Relaxed point defects in Sr6SnO8 (Fm-3m)

Each is one defect in a periodic cell, named by the atoms that it adds and removes. Nearby atoms may have rearranged, and its site needn't be the most stable one. Unless it was free, the lattice is the bulk crystal's, which may come from another functional.

O in place of one Sn atom (O33Sn3Sr24, charge -2, atomic moments summing to 1.7 μB), loosely relaxed in r2SCAN:
60
Lattice="0 10.1348 0 -10.1348 0 0 0 0 10.1348" pbc="T T T"
O -0.013 10.124 1.747
O -5.07 5.066 2.123
Sr -7.586 0.003 2.477
O -7.607 2.53 2.494
Sr -5.072 2.525 2.474
O -2.533 2.524 2.498
Sr -0.001 2.535 2.462
Sr -7.614 5.067 2.474
Sr -2.522 5.063 2.475
O -7.612 7.607 2.497
Sr -5.073 7.608 2.477
O -2.541 7.598 2.501
Sr -0.013 7.601 2.46
Sr -2.543 10.125 2.476
O -0.002 5.068 2.895
O -5.066 10.133 2.901
O -10.113 0.012 3.201
O -7.166 0.001 5.02
Sn -5.068 -0.001 5.031
O -2.971 0 5.02
O -5.067 2.156 5.016
Sr -7.632 2.506 5.033
Sr -2.502 2.503 5.035
O 0.001 2.971 5.01
O -7.98 5.069 5.016
O -2.162 5.067 5.02
Sn -0.004 5.068 5.024
O -0.002 7.166 5.01
Sr -7.635 7.632 5.034
Sr -2.504 7.63 5.036
O -5.07 7.977 5.019
O -5.067 0.001 7.135
O 0.001 5.069 7.126
O -10.132 0.003 7.4
Sr -7.655 0.001 7.571
O -7.596 2.54 7.56
Sr -5.07 2.509 7.579
O -2.543 2.532 7.565
Sr -0.003 2.485 7.563
Sr -7.632 5.068 7.581
Sr -2.5 5.062 7.589
O -7.6 7.598 7.565
Sr -5.072 7.629 7.583
O -2.546 7.591 7.565
Sr -0.007 7.649 7.566
Sr -2.483 10.128 7.578
O -5.067 5.069 7.938
O -7.402 0.01 10.105
Sr -7.621 2.522 10.089
Sr -2.503 2.505 10.095
O -10.125 2.755 10.078
O -5.065 2.961 10.097
O -7.172 5.071 10.097
Sn -5.067 5.067 10.088
O -2.964 5.063 10.102
O -5.071 7.173 10.1
O -0.006 7.381 10.078
Sr -7.634 7.623 10.094
Sr -2.506 7.623 10.095
O -2.736 10.126 10.108

O in place of one Sn atom (O33Sn3Sr24, charge -4), relaxed in r2SCAN:
60
Lattice="0 10.1348 0 -10.1348 0 0 0 0 10.1348" pbc="T T T"
O -5.02 5.067 2.163
Sr -7.63 0.001 2.468
Sr -2.424 -0.001 2.482
Sr -10.098 2.459 2.452
O -7.552 2.546 2.543
Sr -5.033 2.485 2.482
O -2.508 2.534 2.532
Sr -7.611 5.069 2.482
Sr -2.445 5.067 2.493
O -7.552 7.591 2.542
O -2.509 7.599 2.532
Sr -10.098 7.675 2.453
Sr -5.034 7.651 2.479
O -10.083 0 2.744
O -5.019 0 2.975
O -10.096 5.066 2.969
O -7.119 0 5.066
O -2.912 -0.001 5.064
O -5.02 2.169 5.065
Sr -7.614 2.485 5.067
Sr -2.446 2.496 5.061
O -10.098 2.973 5.064
Sn -10.09 5.067 5.064
O -7.921 5.068 5.064
O -2.135 5.067 5.066
O -10.098 7.161 5.066
Sr -7.614 7.649 5.064
Sr -2.444 7.639 5.062
O -5.021 7.964 5.064
Sn -5.024 10.134 5.065
O -10.099 5.068 7.159
O -5.021 10.133 7.155
O -10.084 0 7.379
Sr -2.426 -0.001 7.647
O -7.55 2.544 7.589
Sr -5.033 2.481 7.649
O -2.508 2.535 7.592
Sr -7.614 5.067 7.646
Sr -2.447 5.066 7.636
O -7.55 7.591 7.587
Sr -5.032 7.649 7.647
O -2.507 7.598 7.594
Sr -7.633 0 7.663
Sr -10.096 2.459 7.675
Sr -10.096 7.676 7.677
O -5.021 5.066 7.96
O -7.388 -0.001 10.131
O -3.351 0.001 10.131
Sr -7.633 2.47 10.133
Sr -2.425 2.487 10.129
O -10.083 2.757 10.131
O -5.021 2.976 10.132
O -7.119 5.066 10.131
Sn -5.024 5.066 10.129
O -2.912 5.068 10.131
O -5.019 7.156 10.13
O -10.082 7.375 10.133
Sr -2.426 7.649 10.131
Sr -7.63 7.662 10.132
O -1.833 10.133 10.132

O in place of one Sn atom (O33Sn3Sr24, charge -6), loosely relaxed in r2SCAN:
60
Lattice="0 10.1348 0 -10.1348 0 0 0 0 10.1348" pbc="T T T"
Sr -2.321 1.898 0.048
Sn -5.016 5.091 0.002
O -2.953 5.15 0.021
O -5.08 7.198 0.034
O -5.053 3.002 0.076
O -1.386 9.977 0.837
O -5.049 5.089 2.182
Sr -0.054 8.012 2.228
Sr -2.339 5.086 2.313
Sr -7.555 0.029 2.423
Sr -7.7 5.103 2.446
Sr -10.102 2.358 2.459
O -7.542 2.581 2.522
Sr -5.01 2.568 2.491
O -7.586 7.618 2.485
Sr -5.036 7.595 2.499
O -2.51 2.529 2.588
O -2.548 7.589 2.585
O -4.978 0.003 2.91
Sr -2.356 0.018 2.864
O -10.105 5.004 2.955
O -9.84 0.076 3.164
O -7.166 0.009 4.926
O -5.041 2.148 5.023
Sn -10.103 5.059 5.044
O -7.932 5.081 5.015
Sr -7.73 7.723 5.003
O -5.078 7.94 5.009
Sn -5.095 10.118 4.995
Sr -7.611 2.453 5.057
Sr -2.565 2.661 5.11
O -10.122 2.972 5.076
O -2.149 5.053 5.073
O -0.026 7.142 5.051
Sr -2.536 7.464 5.063
O -3.002 10.102 5.158
O -5.277 10.064 6.994
O -10.052 5.064 7.147
O -10.048 10.132 7.404
Sr -2.29 10.103 7.398
Sr -7.438 5.05 7.537
O -7.516 2.528 7.594
O -2.426 2.536 7.576
O -7.546 7.577 7.55
O -2.47 7.578 7.553
Sr -10.063 2.521 7.67
Sr -10.092 7.594 7.689
Sr -4.981 7.801 7.733
Sr -7.685 10.124 7.657
Sr -2.44 5.049 7.83
Sr -4.88 2.073 7.967
O -4.979 5.117 7.995
O -3.65 0.127 9.257
O -7.467 0.023 10.086
Sr -7.654 2.504 10.126
O -10.068 2.729 10.115
O -7.126 5.081 10.091
O -10.055 7.339 10.055
Sr -7.636 7.655 10.096
Sr -2.549 8.149 10.116

O in place of one Sn atom (O33Sn3Sr24, charge -1, atomic moments summing to 0.8 μB), loosely relaxed in r2SCAN:
60
Lattice="0 10.1348 0 -10.1348 0 0 0 0 10.1348" pbc="T T T"
O -0.02 0.003 1.663
O -5.07 5.068 2.118
Sr -7.575 0.018 2.489
Sr -2.562 0.008 2.499
Sr -10.132 2.53 2.49
O -7.603 2.545 2.501
Sr -5.065 2.522 2.48
O -2.528 2.537 2.509
Sr -7.607 5.082 2.482
Sr -2.533 5.073 2.49
O -7.613 7.622 2.492
Sr -5.07 7.612 2.481
O -2.528 7.611 2.495
Sr -0.002 7.593 2.482
O -0.003 5.062 2.887
O -5.07 10.133 2.912
O -10.123 0 3.11
Sn -5.072 -0.001 5.039
O -2.966 0.001 5.035
O -5.071 2.151 5.024
Sr -7.622 2.508 5.033
Sr -2.521 2.513 5.041
O -0.003 2.959 5.017
O -7.985 5.064 5.019
O -2.154 5.067 5.027
Sn -0.002 5.06 5.019
O 0.001 7.162 5.004
Sr -7.621 7.622 5.031
Sr -2.511 7.625 5.032
O -5.067 7.981 5.019
O -7.177 10.133 5.027
O 0 5.056 7.133
O -5.065 10.129 7.148
O -0.001 10.094 7.437
Sr -0.005 2.494 7.536
Sr -0.008 7.612 7.517
O -7.605 2.532 7.566
Sr -5.07 2.508 7.577
O -2.537 2.532 7.573
Sr -7.623 5.068 7.575
Sr -2.512 5.064 7.583
O -7.602 7.598 7.564
Sr -5.075 7.613 7.566
O -2.548 7.595 7.565
Sr -7.624 10.13 7.574
Sr -2.51 10.129 7.579
O -5.066 5.063 7.945
O -10.13 7.373 10.043
O -7.414 0.015 10.128
O -2.715 0.017 10.133
Sr -7.595 2.529 10.099
Sr -2.543 2.527 10.105
O 0 2.736 10.086
O -5.069 2.966 10.096
O -7.179 5.071 10.097
Sn -5.066 5.074 10.094
O -2.953 5.074 10.105
O -5.064 7.183 10.093
Sr -7.587 7.613 10.092
Sr -2.542 7.62 10.091

O in place of one Sn atom (O33Sn3Sr24, charge -3, atomic moments summing to 0.8 μB), loosely relaxed in r2SCAN:
60
Lattice="0 10.1348 0 -10.1348 0 0 0 0 10.1348" pbc="T T T"
O -0.011 10.131 1.786
O -5.071 5.067 2.127
Sr -7.615 0.011 2.443
Sr -0.012 7.615 2.441
Sr -2.523 10.123 2.443
Sr -10.119 2.518 2.45
O -7.589 2.541 2.495
Sr -5.054 2.514 2.461
O -2.52 2.523 2.501
Sr -7.627 5.074 2.457
Sr -2.515 5.059 2.461
O -7.611 7.611 2.501
Sr -5.075 7.621 2.46
O -2.542 7.593 2.5
O -0.004 5.069 2.901
O -5.069 10.134 2.901
O -10.123 0.009 3.267
O -7.163 -0.001 5.015
Sn -5.069 -0.001 5.023
O -2.974 0 5.015
O -5.071 2.162 5.018
Sr -7.649 2.491 5.026
Sr -2.499 2.497 5.032
O -0.005 2.974 5.015
O -7.975 5.068 5.015
O -2.167 5.068 5.018
Sn -0.003 5.067 5.023
O 0 7.162 5.014
Sr -7.641 7.641 5.035
Sr -2.493 7.64 5.029
O -5.067 7.971 5.018
O -0.001 5.068 7.12
O -5.069 10.134 7.121
O -0.002 10.133 7.382
O -7.591 2.54 7.548
Sr -2.468 -0.001 7.6
Sr -10.134 2.462 7.597
Sr -5.065 2.493 7.598
O -2.541 2.54 7.555
Sr -7.644 5.065 7.596
Sr -2.494 5.066 7.599
O -7.596 7.591 7.556
Sr -5.071 7.64 7.598
O -2.545 7.592 7.551
Sr -0.003 7.667 7.602
Sr -7.674 10.133 7.601
O -5.068 5.067 7.928
O -7.363 0.007 10.093
Sr -7.649 2.484 10.086
Sr -2.486 2.476 10.091
O -10.131 2.766 10.094
O -5.068 2.967 10.099
O -7.17 5.07 10.096
Sn -5.069 5.067 10.085
O -2.968 5.065 10.1
O -5.071 7.168 10.098
O -0.008 7.368 10.092
Sr -7.662 7.656 10.093
Sr -2.48 7.651 10.089
O -2.77 10.126 10.093

O in place of one Sn atom (O33Sn3Sr24, charge -5, atomic moments summing to 0.9 μB), loosely relaxed in r2SCAN:
60
Lattice="0 10.1348 0 -10.1348 0 0 0 0 10.1348" pbc="T T T"
O -5.048 2.987 0.042
Sn -5.019 5.07 0.01
O -2.934 5.071 0.012
O -5.042 7.156 0.036
O -1.703 0.002 0.35
O -5.025 5.069 2.191
Sr -10.111 2.436 2.43
Sr -2.397 5.066 2.389
Sr -10.113 7.701 2.424
O -7.557 2.545 2.532
Sr -5.025 2.502 2.493
Sr -7.622 5.064 2.478
O -7.56 7.585 2.531
Sr -5.029 7.632 2.492
Sr -7.605 10.132 2.455
O -2.513 2.539 2.56
O -2.515 7.595 2.559
Sr -2.344 0 2.658
O -10.001 -0.001 2.9
O -10.087 5.068 2.962
O -4.996 10.133 2.952
O -7.914 5.067 5.047
O -7.141 10.133 4.996
Sn -5.048 10.13 5.032
O -5.036 2.168 5.056
Sr -7.616 2.47 5.061
Sr -2.496 2.579 5.081
O -10.105 2.977 5.056
Sn -10.087 5.066 5.06
O -2.124 5.068 5.068
O -10.104 7.156 5.055
Sr -2.488 7.557 5.081
Sr -7.621 7.664 5.057
O -5.035 7.955 5.054
O -2.938 10.132 5.106
O -5.125 10.126 7.068
O -10.057 5.068 7.154
O -10.035 0 7.365
Sr -2.343 10.133 7.544
O -7.521 2.537 7.586
O -2.469 2.55 7.575
Sr -7.516 5.057 7.612
O -7.526 7.583 7.585
O -2.475 7.583 7.578
Sr -10.08 2.493 7.682
Sr -2.424 5.063 7.746
Sr -10.083 7.642 7.681
Sr -7.64 10.128 7.654
Sr -4.977 2.334 7.776
Sr -4.987 7.776 7.752
O -4.996 5.07 7.989
O -3.728 0.032 9.504
O -7.448 0.002 10.112
Sr -2.467 2.251 10.13
Sr -7.642 2.485 10.126
O -10.082 2.788 10.122
O -7.122 5.072 10.126
O -10.085 7.349 10.119
Sr -7.638 7.654 10.125
Sr -2.471 7.896 10.129

O in place of one Sn atom (O33Sn3Sr24, charge +1, atomic moments summing to 2.4 μB), loosely relaxed in r2SCAN:
60
Lattice="0 10.1348 0 -10.1348 0 0 0 0 10.1348" pbc="T T T"
O -7.46 0.011 0.006
Sr -7.589 2.549 0.004
Sr -2.534 2.579 0.001
O -10.127 2.68 0.006
O -5.061 2.916 0.003
Sn -5.105 5.034 0.002
O -2.949 5.022 0.002
O -7.223 5.078 0.004
O -5.118 7.19 0.002
Sr -2.692 7.448 0.002
Sr -7.561 7.604 -0.001
O -5.079 5.061 2.125
O -7.611 2.525 2.54
Sr -5.087 2.52 2.54
O -2.544 2.482 2.511
Sr -7.62 5.05 2.542
O -7.655 7.594 2.509
O -2.56 7.577 2.517
Sr -7.568 0.003 2.556
Sr 0 2.571 2.556
Sr -2.553 5.03 2.558
Sr -5.106 7.587 2.558
Sr -0.031 7.609 2.615
Sr -2.53 10.106 2.614
O -10.113 0.027 2.736
O -0.026 5.099 2.939
O -5.041 10.114 2.939
O -5.057 2.118 5.069
Sr -7.614 2.525 5.071
Sr -2.526 2.509 5.07
O -0.012 2.966 5.069
O -2.169 5.046 5.068
O -8.021 5.082 5.071
Sn -0.018 5.072 5.07
O -0.044 7.202 5.066
Sr -7.632 7.613 5.068
Sr -2.585 7.557 5.071
O -5.095 7.97 5.068
O -7.174 10.127 5.069
Sn -5.068 10.122 5.07
O -2.938 10.097 5.065
O -0.029 5.096 7.199
O -5.044 10.112 7.199
O -10.124 0.015 7.402
Sr -0.033 7.612 7.522
Sr -2.528 10.102 7.522
Sr -7.577 0.004 7.584
O -7.612 2.525 7.602
Sr -5.085 2.516 7.599
O -2.542 2.482 7.627
Sr 0.001 2.562 7.583
Sr -2.556 5.029 7.579
Sr -7.626 5.052 7.601
O -7.654 7.596 7.625
Sr -5.107 7.585 7.58
O -2.563 7.573 7.622
O -5.083 5.057 8.015
O -0.236 8.209 10.124
O -0.506 9.633 10.052
O -1.931 9.903 10.124

Sr in place of one O atom (O31Sn4Sr25, charge +2), loosely relaxed in r2SCAN:
60
Lattice="0 10.1348 0 -10.1348 0 0 0 0 10.1348" pbc="T T T"
Sn -10.064 0 -0.001
O -2.33 0.001 0.001
O -0.035 2.202 0
O -5.099 2.625 0.001
O -7.17 5.068 0
Sn -5.086 5.064 0
O -3.022 5.068 0.001
O -5.101 7.516 0
O -0.035 7.933 0
Sr -4.88 10.133 -0.001
O -5.104 5.069 2.067
O -0.034 0.001 2.198
O -7.635 2.53 2.528
O -2.567 2.54 2.541
Sr -0.037 2.543 2.539
O -7.635 7.604 2.53
O -2.566 7.591 2.541
Sr -0.036 7.593 2.541
O -5.1 0.001 2.626
Sr -5.096 2.572 2.572
Sr -7.653 5.068 2.568
Sr -2.538 5.066 2.555
Sr -5.095 7.564 2.571
Sr -2.469 10.132 2.607
Sr -7.708 0 2.661
O -0.025 5.068 2.942
O -7.168 0 5.066
Sn -5.085 0 5.061
O -3.02 0 5.068
O -5.103 2.068 5.067
Sr -7.653 2.569 5.066
Sr -2.537 2.554 5.066
O -0.024 2.943 5.067
O -8.003 5.067 5.067
O -2.187 5.067 5.067
Sn -0.036 5.067 5.067
O -0.024 7.192 5.067
Sr -7.652 7.566 5.067
Sr -2.537 7.581 5.067
O -5.103 8.067 5.067
O -0.024 5.067 7.192
Sr -7.706 0 7.474
O -5.1 0.001 7.517
Sr -2.473 10.132 7.53
O -7.636 2.53 7.604
O -2.567 2.54 7.592
Sr -0.037 2.541 7.594
Sr -5.096 2.572 7.563
Sr -7.653 5.068 7.566
Sr -2.537 5.066 7.581
O -7.634 7.605 7.604
Sr -5.095 7.565 7.564
O -2.566 7.59 7.592
Sr -0.037 7.594 7.593
O -0.035 -0.001 7.935
O -5.103 5.068 8.067
Sr -2.471 2.607 10.133
Sr -7.705 2.66 10.133
Sr -7.706 7.474 10.133
Sr -2.47 7.528 10.133

Sr in place of one O atom (O31Sn4Sr25, charge +4), loosely relaxed in r2SCAN:
60
Lattice="0 10.1348 0 -10.1348 0 0 0 0 10.1348" pbc="T T T"
Sn -0.344 0.001 -0.001
Sr -7.682 2.734 0.003
Sr -2.503 2.666 0.007
Sn -5.083 5.066 -0.001
O -3.017 5.067 -0.001
Sr -7.68 7.4 0.002
Sr -2.504 7.469 0.005
O -10.132 8.104 -0.001
Sr -4.835 10.133 0.011
O -5.106 5.067 2.047
O -10.132 10.134 2.029
O -7.621 2.506 2.506
O -2.537 2.527 2.532
O -7.623 7.631 2.506
O -2.539 7.608 2.531
O -5.121 0 2.606
Sr -5.076 2.575 2.57
Sr -0.016 2.554 2.551
Sr -7.632 5.069 2.592
Sr -2.539 5.068 2.572
Sr -5.077 7.559 2.572
Sr -0.018 7.579 2.553
Sr -7.682 0.001 2.733
Sr -2.507 0 2.659
O -0.009 5.066 2.93
O -7.187 0 5.067
Sn -5.082 0.001 5.063
O -3.015 -0.001 5.064
O -5.106 2.049 5.064
Sr -7.631 2.594 5.068
Sr -2.54 2.572 5.073
O -0.01 2.93 5.065
O -8.006 5.067 5.065
O -2.167 5.066 5.066
Sn -0.032 5.067 5.067
O -0.009 7.203 5.066
Sr -7.631 7.541 5.068
Sr -2.539 7.56 5.071
O -5.105 8.087 5.065
O -0.009 5.067 7.204
Sr -7.68 10.133 7.4
Sr -2.502 0.002 7.464
Sr -5.079 2.581 7.549
Sr -7.631 5.067 7.538
O -5.118 0.001 7.55
O -7.624 2.504 7.632
O -2.541 2.528 7.614
Sr -0.02 2.554 7.577
Sr -2.54 5.069 7.559
O -7.624 7.629 7.631
Sr -5.079 7.556 7.554
O -2.541 7.61 7.612
Sr -0.019 7.58 7.579
O -10.131 0 8.103
O -5.106 5.067 8.087
O -2.429 0.001 10.13
O -10.132 2.032 10.132
O -5.12 2.595 10.128
O -7.188 5.067 10.133
O -5.119 7.54 10.13

Sr in place of one O atom (O31Sn4Sr25, charge +3, atomic moments summing to 0.3 μB), loosely relaxed in r2SCAN:
60
Lattice="0 10.1348 0 -10.1348 0 0 0 0 10.1348" pbc="T T T"
Sr -4.887 0 0.004
O -2.381 0 -0.001
Sr -2.5 2.646 0.002
Sr -7.682 2.661 -0.001
O -7.182 5.068 0
Sn -5.089 5.065 -0.001
O -3.015 5.067 0
Sr -7.681 7.474 -0.001
O -5.093 7.501 -0.001
Sr -2.501 7.488 0.001
O -0.024 8.065 0
O -0.024 0 2.069
O -5.1 5.068 2.061
O -7.624 2.523 2.523
O -2.544 2.533 2.536
Sr -0.016 2.553 2.549
O -7.625 7.611 2.523
O -2.545 7.601 2.534
Sr -2.499 -0.001 2.644
Sr -5.082 2.579 2.575
Sr -7.64 5.068 2.574
Sr -2.544 5.067 2.566
Sr -5.083 7.555 2.576
Sr -0.017 7.582 2.55
Sr -7.685 0.001 2.66
O -5.093 0 2.651
O -0.022 5.067 2.931
O -7.18 0 5.065
Sn -5.087 0 5.057
O -3.013 -0.001 5.065
O -5.099 2.062 5.065
Sr -7.639 2.576 5.067
Sr -2.543 2.566 5.07
O -0.021 2.932 5.065
O -8.011 5.068 5.066
O -2.169 5.067 5.066
Sn -0.028 5.067 5.067
O -0.021 7.202 5.066
Sr -7.638 7.559 5.068
Sr -2.544 7.567 5.069
O -5.098 8.073 5.066
O -0.021 5.067 7.202
O -5.092 0.001 7.514
Sr -2.503 0.001 7.487
Sr -7.679 10.132 7.473
O -7.627 2.522 7.611
O -2.546 2.534 7.604
Sr -5.085 2.578 7.552
Sr -0.018 2.551 7.582
Sr -7.638 5.066 7.558
Sr -2.544 5.068 7.567
O -7.626 7.61 7.611
Sr -5.084 7.558 7.555
O -2.545 7.602 7.602
Sr -0.017 7.584 7.582
O -0.023 0 8.063
O -5.099 5.068 8.073
Sn -0.237 0 10.133
O -0.023 2.07 10.133
O -5.093 2.64 10.133

Sr in place of one Sn atom (O32Sn3Sr25, charge -2), relaxed in r2SCAN:
60
Lattice="0 10.1348 0 -10.1348 0 0 0 0 10.1348" pbc="T T T"
Sr -2.529 2.531 -0.001
O -5.069 5.068 2.153
O -0.003 0.001 2.489
O -7.59 2.544 2.538
Sr -5.069 2.518 2.514
O -2.547 2.542 2.545
Sr -0.001 2.53 2.525
Sr -7.62 5.065 2.514
Sr -2.519 5.063 2.513
Sr -10.13 7.607 2.524
O -7.584 7.587 2.543
Sr -5.061 7.62 2.513
O -2.541 7.586 2.542
Sr -7.61 10.133 2.526
Sr -2.531 10.131 2.524
O -5.07 0.001 2.955
O -0.003 5.068 2.955
O -7.177 -0.001 5.065
Sn -5.069 0 5.064
O -2.961 0.002 5.064
O -5.07 2.157 5.064
Sr -7.622 2.515 5.058
Sr -2.518 2.517 5.067
O -0.003 2.959 5.064
O -7.98 5.067 5.065
O -2.161 5.068 5.064
Sn -0.003 5.067 5.064
O -0.003 7.175 5.063
Sr -7.622 7.619 5.066
Sr -2.517 7.622 5.063
O -5.069 7.977 5.064
O -5.069 0.001 7.173
O -0.002 5.067 7.173
Sr -7.607 0.002 7.605
O -0.001 0 7.639
O -7.59 2.548 7.581
Sr -5.067 2.517 7.616
O -2.546 2.539 7.588
Sr -0.001 2.528 7.604
Sr -7.621 5.07 7.617
Sr -2.519 5.059 7.615
O -7.59 7.592 7.587
Sr -5.068 7.619 7.615
O -2.546 7.582 7.585
Sr 0 7.606 7.603
Sr -2.529 10.128 7.603
O -5.07 5.068 7.972
O -2.49 0.002 10.131
Sr -0.001 -0.001 10.132
Sr -7.607 2.527 10.127
O -0.001 2.489 10.131
O -5.068 2.959 10.131
O -7.177 5.067 10.132
Sn -5.069 5.067 10.13
O -2.961 5.069 10.131
O -5.07 7.175 10.131
Sr -7.61 7.606 10.132
Sr -2.532 7.609 10.131
O -0.003 7.644 10.131
O -7.646 10.133 10.132

Sr in place of one Sn atom (O32Sn3Sr25, charge -1, atomic moments summing to 0.8 μB), relaxed in r2SCAN:
60
Lattice="0 10.1348 0 -10.1348 0 0 0 0 10.1348" pbc="T T T"
O -0.006 7.67 0.003
O -2.463 10.128 0.004
O -5.07 5.067 2.145
Sr -10.131 2.547 2.539
O -7.591 2.538 2.541
Sr -5.063 2.527 2.523
O -2.536 2.542 2.534
Sr -7.611 5.065 2.522
Sr -2.529 5.068 2.524
O -7.595 7.593 2.538
Sr -5.068 7.608 2.523
O -2.545 7.591 2.539
Sr -0.004 7.589 2.538
Sr -7.593 10.133 2.545
Sr -2.547 10.133 2.546
O -0.009 10.13 2.458
O -5.072 0 2.948
O -0.002 5.067 2.949
O -7.184 0.001 5.062
Sn -5.068 -0.001 5.064
O -5.07 2.147 5.064
Sr -7.612 2.527 5.067
Sr -2.528 2.524 5.061
O -0.003 2.951 5.063
O -7.989 5.068 5.063
O -2.15 5.066 5.065
Sn -0.002 5.067 5.065
O -0.002 7.182 5.066
Sr -7.612 7.609 5.065
Sr -2.527 7.607 5.062
O -5.07 7.986 5.064
O -2.952 10.133 5.067
O -0.002 5.067 7.181
O -5.069 10.133 7.18
Sr -2.547 0.007 7.585
Sr -10.133 2.544 7.591
O -7.591 2.539 7.59
Sr -5.066 2.526 7.605
O -2.54 2.546 7.587
Sr -7.61 5.063 7.605
Sr -2.529 5.074 7.606
Sr -10.134 7.587 7.591
O -7.594 7.589 7.591
Sr -5.066 7.606 7.605
O -2.539 7.601 7.588
Sr -7.593 10.131 7.584
O -10.131 0.004 7.665
O -5.069 5.067 7.981
O -7.676 0.006 10.125
Sr -0.002 -0.001 10.129
O -10.133 2.464 10.126
Sr -2.545 2.548 10.127
Sr -7.597 2.551 10.132
O -5.07 2.951 10.131
O -7.183 5.07 10.131
Sn -5.068 5.067 10.13
O -2.954 5.064 10.132
O -5.07 7.182 10.131
Sr -7.595 7.586 10.131
Sr -2.542 7.583 10.131

Sn in place of one O atom (O31Sn5Sr24, charge +2), loosely relaxed in r2SCAN:
60
Lattice="0 10.1348 0 -10.1348 0 0 0 0 10.1348" pbc="T T T"
O -5.119 5.101 2.051
O -0.009 10.129 2.159
O -7.636 2.52 2.521
Sr -5.109 2.514 2.51
O -2.59 2.524 2.526
Sr -0.05 2.538 2.536
Sr -2.559 5.063 2.537
O -7.649 7.599 2.529
Sr -5.117 7.579 2.532
O -2.59 7.597 2.53
Sr -0.056 7.586 2.539
Sr -2.541 10.123 2.507
Sr -7.66 5.062 2.558
Sr -7.703 10.124 2.621
O -0.038 5.061 2.928
O -5.121 10.116 2.867
Sn -5.1 10.124 4.903
O -5.118 2.057 5.092
Sr -2.556 2.539 5.064
Sr -7.661 2.562 5.065
O -0.037 2.928 5.061
O -8.023 5.058 5.057
O -2.193 5.062 5.061
Sn -0.052 5.057 5.058
O -0.039 7.186 5.06
Sr -7.665 7.557 5.066
Sr -2.555 7.589 5.065
O -5.12 8.059 5.1
O -7.183 10.127 5.081
O -3.041 10.131 5.108
O -0.038 5.06 7.187
Sr -7.719 10.122 7.474
O -7.647 2.524 7.603
Sr -5.113 2.538 7.565
O -2.587 2.535 7.598
Sr -0.054 2.541 7.586
Sr -7.664 5.063 7.558
Sr -2.553 5.07 7.589
O -7.661 7.593 7.596
Sr -5.122 7.567 7.566
O -2.587 7.597 7.593
Sr -0.06 7.582 7.584
Sr -2.54 10.128 7.597
O -5.153 10.118 7.878
O -0.019 10.128 7.949
O -5.119 5.102 8.056
Sn -5.336 10.018 9.995
O -0.013 2.159 10.13
Sr -2.543 2.507 10.125
Sr -7.705 2.625 10.128
O -5.12 2.871 10.11
Sn -5.101 4.903 10.12
O -7.184 5.088 10.125
O -3.043 5.111 10.129
Sr -7.706 7.485 10.127
Sr -2.539 7.599 10.123
O -5.15 7.913 10.115
O -0.011 7.948 10.129
O -2.082 10.125 10.126
Sn -0.005 10.117 10.117

Sn in place of one O atom (O31Sn5Sr24, charge +4), loosely relaxed in r2SCAN:
60
Lattice="0 10.1348 0 -10.1348 0 0 0 0 10.1348" pbc="T T T"
O -5.093 5.096 2.036
O -0.017 10.124 2.008
O -7.611 2.505 2.503
Sr -5.077 2.53 2.528
O -2.55 2.524 2.521
O -7.606 7.634 2.498
O -2.533 7.608 2.519
Sr -0.017 2.55 2.55
Sr -7.621 5.071 2.573
Sr -2.533 5.069 2.567
Sr -5.063 7.555 2.556
Sr -0.01 7.562 2.552
Sr -2.516 10.131 2.621
Sr -7.659 0.001 2.664
O -5.085 10.115 2.841
O -0.001 5.055 2.919
Sn -5.072 10.127 4.885
O -5.093 2.039 5.098
Sr -7.621 2.576 5.069
Sr -2.534 2.563 5.066
O -0.001 2.919 5.055
O -7.995 5.058 5.055
O -2.146 5.06 5.062
Sn -0.014 5.058 5.058
O 0.001 7.195 5.06
Sr -7.623 7.542 5.065
Sr -2.526 7.558 5.058
O -5.091 8.082 5.109
O -7.17 10.125 5.083
O -3.01 10.129 5.078
O 0 5.059 7.195
Sr -7.622 5.067 7.539
Sr -7.642 10.13 7.454
Sr -2.517 10.128 7.479
O -7.605 2.499 7.632
O -2.535 2.526 7.605
Sr -5.064 2.553 7.558
Sr -0.01 2.551 7.562
Sr -2.528 5.066 7.562
O -7.603 7.631 7.63
Sr -5.056 7.555 7.56
O -2.525 7.603 7.593
Sr -0.006 7.57 7.571
O -5.045 10.124 7.949
O -5.093 5.106 8.08
O -0.005 10.128 8.103
Sn -5.009 9.997 10.009
O -0.023 2.013 10.124
Sr -2.519 2.622 10.126
Sr -7.661 2.663 10.133
O -5.091 2.839 10.115
Sn -5.072 4.884 10.124
O -7.171 5.082 10.123
O -3.01 5.076 10.132
Sr -7.642 7.451 10.129
Sr -2.516 7.475 10.119
O -5.044 7.936 10.129
O -0.005 8.105 10.129
O -2.572 10.117 10.119
Sn -0.371 10.125 10.122
